Crystal record: La2Rh2PdGe3 (Amm2)

This crystal was built from La2Rh2PdSi3 (Amm2; itself a constructed crystal) by replacing Si by Ge.

How was it computed?
r2SCAN: meta-GGA DFT (VASP), gave the structure
PBEsol: plane-wave DFT (GPAW), relaxed for itself
PET-MAD-S 1.6: machine-learned potential, relaxed for itself

Computing times, on virtual CPUs of a shared Intel Xeon server
Method | k-points | One run
r2SCAN (VASP) | 9×9×9 | not given
r2SCAN (GPAW) | 9×9×9 | 22 min on 8 CPUs
PBEsol (GPAW) | 9×9×9 | 23 min on 8 CPUs
PET-MAD-S 1.6 | n/a | under 1 s on 1 CPU
One run is the wall time to compute the 8-atom cell from scratch, at fixed geometry with those k-points, plus any analysis of its bands, orbitals and charges, which differs between methods.

The density of states is a broadened average over interpolated bands, and can be 20% or more from the value at the Fermi level itself.

What does the calculation predict?
Property | r2SCAN | PBEsol | PET-MAD-S 1.6
Formation energy (eV/atom) | −1.017 | −0.956 | −1.021
Volume per atom (Å³) | 20.11 | 19.66 | 20.01
Bulk modulus (GPa) | n/a | n/a | 100
Density of states at E_F (states/eV per atom) | 0.45 | 0.50 | n/a

It has no band gap in r2SCAN.

What is known of its stability?
At 0 K, PET-MAD-S 1.6 finds no imaginary vibration in a supercell of 32 atoms.

Where are the atoms?
The crystal is orthorhombic, Amm2 (No. 38), with a = 4.259 Å, b = 4.204 Å, c = 17.969 Å. Its sites are Ge 2a (0, 0, 0.2194), 2b (1/2, 0, 0.5752), 2b (1/2, 0, 0.4324); Rh 2a (0, 0, 0.6461), 2b (1/2, 0, 0.1471); Pd 2a (0, 0, 0.3591); La 2a (0, 0, 0.0014), 2b (1/2, 0, 0.7935).